Relaxed structures: Pm-3m CoAl(110) on P-6m2 WC(10-10)

3 cells of CoAl(110) on 4 of WC(10-10), with [001] along [0001]; the film is strained by +0.6% and −2.8% in the plane and +0.4% along its normal. The learned potential PET-MAD placed the film on the substrate, for up to three pairs of terminations. DFT then relaxed up to 6 Å on each side of the interface, with the rest of the substrate held and the rest of the film rigid, and the same atoms of each slab alone.

The interface (18 Al, 20 C, 18 Co and 20 W atoms), relaxed in r2SCAN+rVV10:
76
Lattice="2.8329 0 0 0 11.6196 0 0 0 35.84" pbc="T T F"
W 2.83 0 6.663
W 2.83 2.905 6.663
W 2.83 5.809 6.663
W 2.83 8.714 6.663
C 1.413 1.452 7.39
C 1.413 4.357 7.39
C 1.413 7.262 7.39
C 1.413 10.167 7.39
W 2.831 1.453 9.094
W 2.831 4.357 9.094
W 2.831 7.262 9.094
W 2.831 10.167 9.094
C 1.411 0 9.95
C 1.411 2.905 9.95
C 1.411 5.81 9.95
C 1.411 8.715 9.95
W 0 0 11.624
W 0 2.905 11.624
W 0 5.81 11.624
W 0 8.715 11.624
C 1.416 1.453 12.463
C 1.416 4.357 12.463
C 1.416 7.262 12.463
C 1.416 10.167 12.463
W 0 1.469 14.125
W 0 10.15 14.124
W 0 4.363 14.153
W 0 7.256 14.152
C 1.417 0 14.921
C 1.417 2.917 14.988
C 1.417 5.81 14.983
C 1.417 8.702 14.987
W 0 -0.001 16.557
W 0.001 2.882 16.679
W 0.001 5.81 16.668
W 0.001 8.737 16.677
C 1.417 1.417 17.313
C 1.417 10.2 17.308
C 1.418 4.399 17.513
C 1.418 7.222 17.513
Co 1.423 1.933 19.136
Co 1.42 5.813 19.102
Co 1.423 9.697 19.133
Al 0.004 3.91 19.173
Al 0.005 7.716 19.173
Al 0.008 0.006 19.345
Co 1.423 0.004 21.245
Al 0.006 1.96 21.172
Co 1.422 3.889 21.165
Al 0.005 5.814 21.158
Co 1.422 7.739 21.164
Al 0.006 9.668 21.171
Al 0.006 0.004 23.206
Co 1.423 1.949 23.179
Al 0.006 3.883 23.181
Co 1.422 5.814 23.167
Al 0.006 7.745 23.181
Co 1.423 9.679 23.178
Co 1.423 0.004 25.175
Al 0.006 1.941 25.186
Co 1.423 3.877 25.175
Al 0.006 5.814 25.186
Co 1.423 7.751 25.175
Al 0.006 9.687 25.186
Co 1.423 1.94 27.137
Co 1.423 5.814 27.137
Co 1.423 9.687 27.137
Al 0.006 0.004 27.183
Al 0.006 3.877 27.183
Al 0.006 7.75 27.183
Co 1.423 0.006 29.078
Co 1.423 3.88 29.078
Co 1.423 7.753 29.078
Al 0.007 1.945 29.248
Al 0.007 5.818 29.248
Al 0.007 9.691 29.248

The strained slab of Pm-3m CoAl(110) alone (18 Al and 18 Co atoms), relaxed in r2SCAN+rVV10:
36
Lattice="2.8329 0 0 0 11.6196 0 0 0 24" pbc="T T F"
Al 0.009 0.005 6.889
Al 0.009 3.879 6.889
Al 0.009 7.752 6.889
Co 1.425 1.942 7.079
Co 1.425 5.815 7.079
Co 1.425 9.688 7.079
Co 1.425 0.005 9.021
Al 0.008 1.942 8.985
Co 1.425 3.878 9.021
Al 0.008 5.815 8.985
Co 1.425 7.751 9.021
Al 0.008 9.688 8.985
Al 0.008 0.005 10.988
Co 1.425 1.941 11.004
Al 0.008 3.878 10.988
Co 1.425 5.815 11.004
Al 0.008 7.751 10.988
Co 1.425 9.688 11.004
Co 1.425 0.004 12.988
Al 0.008 1.941 12.999
Co 1.425 3.878 12.988
Al 0.008 5.814 12.999
Co 1.425 7.751 12.988
Al 0.008 9.687 12.999
Co 1.425 1.941 14.95
Co 1.425 5.814 14.95
Co 1.425 9.687 14.95
Al 0.008 0.004 14.996
Al 0.008 3.878 14.996
Al 0.008 7.751 14.996
Co 1.426 0.007 16.892
Co 1.426 3.88 16.892
Co 1.426 7.753 16.892
Al 0.009 1.945 17.061
Al 0.009 5.819 17.061
Al 0.009 9.692 17.061
